Relaxed structures from a DFT study of one N2 molecule in hydrogenated amorphous silicon nitride (SiN:H) with 20% H (modelled as Si44N62H26)

They can include metastable forms, forms that only their symmetry keeps from distorting, and reference structures, such as a clean host or a free molecule. Many lattices were held, and may come from another functional. Learned potentials proposed many of the starting structures, and made any amorphous part.

A cell of the film with one added N2 (26 H, 64 N and 44 Si atoms), relaxed in r2SCAN+rVV10:
134
Lattice="11.0636 -0.2972 -0.3035 -0.2843 11.68 0.162 -0.305 0.1654 11.3436" pbc="T T T"
N 9.355 0.938 0.105
Si 2.935 8.1 0.319
N 4.615 8.729 0.328
N 6.318 4.752 0.533
N 1.04 0.407 0.65
N 1.406 5.245 0.667
N 6.477 0.124 0.752
Si 4.874 1.007 0.859
N 10.401 3.44 0.933
Si 0.973 3.63 0.934
H 9.938 4.334 1.037
Si 1.744 10.707 0.956
Si 6.774 3.108 1.07
H 5.567 5.145 1.108
Si 10.524 8.13 1.168
Si 9.598 2.046 1.413
H 9.171 8.667 1.368
N 3.345 11.522 1.415
H 7.085 9.119 1.606
H 8.997 10.582 1.771
N 2.366 7.461 1.921
N 0.571 9.687 1.939
N 5.51 2.289 1.997
N 10.651 6.646 2.034
N 1.955 2.721 2.06
N 8.183 2.759 2.07
Si 1.163 6.189 2.099
Si 4.953 8.769 2.058
Si 1.209 1.166 2.24
N 6.471 9.424 2.377
Si 6.809 11.12 2.417
N 10.707 1.233 2.522
H 7.737 5.392 2.45
H 4.982 7.359 2.532
N 8.472 11.132 2.451
H 3.775 4.295 3.148
N 3.724 9.503 3.133
Si 3.284 11.205 3.098
N 8.396 5.227 3.217
H 7.848 8.208 3.204
Si 9.837 0.106 3.431
Si 2.426 3.723 3.379
Si 9.52 6.504 3.384
N 1.606 11.561 3.43
N 1.29 5.058 3.452
Si 2.66 8.178 3.518
Si 5.844 1.748 3.643
Si 8.485 3.556 3.65
Si 0.615 10.146 3.583
N 6.762 0.259 3.726
N 8.7 7.959 3.717
N 4.291 0.76 3.788
N 10.306 10.349 4.093
H 3.285 7.155 4.377
N 1.258 8.766 4.388
N 7.226 2.805 4.534
N 10.043 3.468 4.528
N 10.566 6.235 4.712
N 2.384 2.758 4.814
Si 9.155 9.227 4.759
N 9.235 0.79 4.887
Si 0.238 5.014 4.874
Si 3.586 1.539 5.076
Si 7.695 -0.005 5.179
H 4.877 3.491 5.23
H 6.929 9.404 5.248
N 5.036 2.483 5.317
N 7.753 9.994 5.37
N 5.75 5.86 5.65
Si 0.323 7.919 5.61
Si 9.992 2.151 5.688
N 6.092 6.915 5.724
N 10.145 8.601 6.005
Si 6.627 2.362 6.109
N 1.274 4.846 6.256
Si 1.85 3.254 6.388
H -0.078 11.545 6.411
N 3.304 0.634 6.493
N 6.871 0.637 6.595
H 2.578 11.397 6.639
N 0.483 2.29 6.814
H 9.039 2.455 6.788
N 1.392 7.513 6.84
H 1.834 9.995 6.794
H 6.814 3.311 7.209
N 3.28 3.184 7.413
Si 10.17 9.57 7.43
N -0.234 11.43 7.412
Si 1.576 5.981 7.508
H 7.876 9.176 7.592
Si 1.712 8.902 7.77
Si 3.539 1.509 7.93
N 3.282 5.987 7.983
Si 0.563 1.146 8.124
N 8.621 9.525 8.188
H 4.744 9.741 8.182
Si 6.333 0.067 8.273
Si 3.705 4.433 8.531
N 5.174 1.391 8.591
N 3.185 8.723 8.586
H 9.525 1.065 8.689
N 0.326 9.183 8.74
N 5.442 10.104 8.835
N 2.138 1.335 8.966
N 0.69 5.761 8.996
H -0.198 6.257 9.03
N 10.479 1.112 9.06
N 5.286 4.256 9.198
Si 3.664 7.175 9.173
H 3.161 9.434 9.33
N 7.611 0.035 9.475
N 5.307 7.156 9.732
Si 8.237 10.163 9.722
H 7.461 5.661 9.832
Si 5.347 2.622 9.85
N 2.682 4.215 9.878
H 0.158 2.969 10.159
Si 6.031 5.542 10.179
Si 2.391 2.544 10.261
Si 5.549 8.887 10.265
Si 1.714 5.549 10.406
Si 0.05 9.422 10.374
N 9.849 10.362 10.399
Si 10.422 0.368 10.645
N 2.651 6.973 10.555
H 10.582 6.843 10.687
N 7.196 9.14 10.697
N 6.737 2.512 10.828
N 3.987 2.133 10.878
N 0.848 2.874 10.91
N 10.382 7.819 10.867
Si 7.407 0.909 10.97
H 7.694 8.319 11.047
N 1.661 9.681 11.083
